Relaxed structures: P42/mnm MoO2(001) on Fm-3m NbN(100)

2 cells of MoO2(001) on 5 of NbN(100), with [1-10] along [01-3]; the film is strained by +0.2% and +0.2% in the plane and +0.2% along its normal. The learned potential PET-MAD placed the film on the substrate, for up to three pairs of terminations. DFT then relaxed up to 6 Å on each side of the interface, with the rest of the substrate held and the rest of the film rigid, and the same atoms of each slab alone.

The interface (18 Mo, 30 N, 30 Nb and 36 O atoms), relaxed in r2SCAN+rVV10:
114
Lattice="3.1143 6.2286 0 -6.2286 3.1143 0 0 0 38.4" pbc="T T F"
N -6.221 3.116 7.201
N -3.106 3.116 7.201
N 0.008 3.116 7.201
N -3.106 6.23 7.201
N 0.008 6.23 7.201
Nb -1.551 1.558 7.476
Nb -4.666 4.672 7.476
Nb -1.551 4.672 7.476
Nb 1.563 4.672 7.476
Nb -1.551 7.786 7.476
Nb 0.001 0.001 9.399
Nb -3.113 3.116 9.399
Nb 0.001 3.116 9.399
Nb -3.114 6.23 9.399
Nb 0.001 6.23 9.399
N -1.556 1.559 9.586
N -4.67 4.673 9.586
N -1.556 4.673 9.586
N 1.558 4.673 9.586
N -1.556 7.788 9.586
N 0 0 11.752
Nb -1.557 1.557 11.752
N -3.114 3.114 11.752
N 0 3.114 11.752
Nb -4.671 4.671 11.752
Nb -1.557 4.671 11.752
Nb 1.557 4.671 11.752
N -3.114 6.229 11.752
N 0 6.229 11.752
Nb -1.557 7.786 11.752
N -1.582 1.595 13.941
Nb -3.334 3.136 13.891
Nb -6.05 3.181 13.921
Nb -0.052 3.333 13.912
N -1.78 4.708 13.853
Nb -0.004 6.066 13.901
Nb -3.299 6.33 13.853
N -1.558 7.643 13.903
N -4.751 4.847 14.072
N 1.641 4.808 14.069
Nb -1.459 4.686 15.968
Nb -1.595 7.988 16.041
N -0.009 3.068 16.135
N -3.064 3.192 16.142
N 3.005 6.224 16.112
N -3.124 6.283 16.145
N -0.068 6.361 16.087
Nb -1.555 1.55 16.261
Nb 1.434 4.713 16.327
Nb -4.732 4.663 16.354
N -1.591 4.635 18.085
N -1.493 7.81 18.159
Nb -6.082 3.297 18.329
Nb 0.1 6.077 18.254
N -1.651 1.675 18.365
Nb -0.004 3.303 18.377
Nb -2.82 6.25 18.35
Nb -3.313 3.211 18.492
N 1.792 4.701 18.489
N -4.601 4.954 18.622
O 0.09 4.355 20.243
O -0.378 0.774 20.288
Mo -2.114 1.808 20.295
O -2.354 5.826 20.336
Mo -4.241 6.632 20.343
O -3.898 2.868 20.392
O -4.71 5.243 21.706
O 0.057 6.793 21.702
O -3.454 7.883 21.664
O -1.683 3.138 21.781
Mo -5.417 3.381 21.793
Mo -0.986 5.087 21.759
O -0.651 0.962 23
O 0.451 4.346 22.986
O -2.322 5.711 23.05
O -4.1 2.705 23.074
Mo -2.36 1.84 23.193
Mo -4.071 6.578 23.193
Mo -5.52 3.405 24.292
Mo -0.912 5.003 24.286
O -1.732 3.256 24.428
O -4.701 5.171 24.415
O -0.007 6.713 24.426
O -3.309 7.925 24.411
O -0.679 0.993 25.71
Mo -2.437 1.871 25.709
O -4.192 2.745 25.709
O 0.479 4.302 25.709
O -2.236 5.664 25.71
Mo -3.994 6.542 25.709
O -1.764 3.212 27.112
O -4.666 5.196 27.112
O 0.005 6.753 27.112
O -3.321 7.883 27.112
Mo -5.551 3.426 27.288
Mo -0.88 4.983 27.288
O -0.692 0.996 28.521
Mo -2.438 1.869 28.515
O -4.184 2.738 28.521
O 0.487 4.295 28.521
O -2.249 5.668 28.521
Mo -3.995 6.54 28.515
O -1.748 3.248 29.805
Mo -5.554 3.429 29.847
Mo -0.882 4.986 29.847
O -4.683 5.16 29.804
O -0.012 6.718 29.804
O -3.306 7.92 29.805
Mo -2.437 1.867 30.954
Mo -3.994 6.539 30.954
O -0.78 1.043 31.199
O -4.086 2.695 31.198
O 0.585 4.252 31.198
O -2.337 5.715 31.199

The strained slab of P42/mnm MoO2(001) alone (18 Mo and 36 O atoms), relaxed in r2SCAN+rVV10:
54
Lattice="3.1143 6.2286 0 -6.2286 3.1143 0 0 0 24" pbc="T T F"
O -0.717 1.097 6.572
O -4.012 2.743 6.572
O 0.659 4.301 6.572
O -2.274 5.768 6.572
Mo -2.365 1.919 6.791
Mo -3.922 6.591 6.791
O -1.68 3.29 7.948
O -4.607 5.22 7.948
O 0.065 6.777 7.949
O -3.238 7.961 7.948
Mo -5.479 3.476 7.957
Mo -0.808 5.033 7.957
O -0.617 1.045 9.243
O -4.114 2.792 9.243
O 0.558 4.349 9.243
O -2.174 5.717 9.243
Mo -2.365 1.919 9.323
Mo -3.922 6.591 9.323
Mo -5.479 3.477 10.489
Mo -0.808 5.034 10.489
O -1.681 3.29 10.625
O -4.606 5.22 10.624
O 0.066 6.777 10.624
O -3.238 7.961 10.625
O -0.608 1.042 11.958
Mo -2.366 1.92 11.957
O -4.121 2.795 11.957
O 0.55 4.352 11.957
O -2.165 5.714 11.958
Mo -3.923 6.591 11.957
O -1.693 3.261 13.36
O -4.595 5.245 13.36
O 0.076 6.802 13.36
O -3.25 7.933 13.36
Mo -5.48 3.476 13.535
Mo -0.809 5.033 13.535
O -0.62 1.045 14.768
Mo -2.367 1.918 14.762
O -4.113 2.787 14.769
O 0.558 4.344 14.769
O -2.177 5.717 14.768
Mo -3.924 6.59 14.762
O -1.677 3.298 16.052
Mo -5.482 3.478 16.094
Mo -0.811 5.035 16.094
O -4.612 5.21 16.051
O 0.059 6.767 16.051
O -3.234 7.969 16.052
Mo -2.366 1.917 17.201
Mo -3.923 6.588 17.201
O -0.709 1.093 17.447
O -4.015 2.745 17.445
O 0.656 4.302 17.445
O -2.266 5.764 17.447
